Relaxed surfaces of CdSe (F-43m)

Miller indices refer to the conventional cell with roughly a = 6.1 Å. A slab's termination, or an adsorbate's site, needn't be the most stable one. Unless it was free, the lattice is the bulk crystal's, which may come from another functional.

A (110) slab (7 Cd and 7 Se atoms), relaxed in PBEsol:
14
Lattice="4.3006 0 0 0 6.082 0 0 0 27.2819" pbc="T T F"
Se 2.15 1.569 7.001
Cd 0 0.363 7.728
Cd 2.15 2.939 9.225
Se 0 4.467 9.385
Se 2.15 1.465 11.457
Cd 0 6.017 11.529
Cd 2.15 2.944 13.641
Se 0 4.469 13.641
Se 2.15 1.465 15.825
Cd 0 6.017 15.753
Se 0 4.467 17.896
Cd 2.15 2.939 18.057
Cd 0 0.363 19.554
Se 2.15 1.569 20.281

A (100) slab (10 Cd and 10 Se atoms), relaxed in PBEsol:
20
Lattice="6.082 0 0 0 6.082 0 0 0 29.585" pbc="T T F"
Cd 0 0 8.549
Se 1.73 1.726 8.651
Se 4.352 4.356 8.651
Cd 3.041 0 10.217
Cd 0 3.041 10.208
Se 4.584 1.503 11.749
Se 1.498 4.579 11.749
Cd 3.041 3.041 13.236
Cd 0 0 13.305
Se 1.546 1.521 14.793
Se 4.536 4.562 14.793
Cd 3.041 0 16.349
Cd 0 3.041 16.28
Se 4.584 1.538 17.836
Se 1.498 4.544 17.836
Cd 0 0 19.377
Cd 3.041 3.041 19.368
Se 1.73 1.315 20.934
Se 4.352 4.767 20.934
Cd 0 3.041 21.036
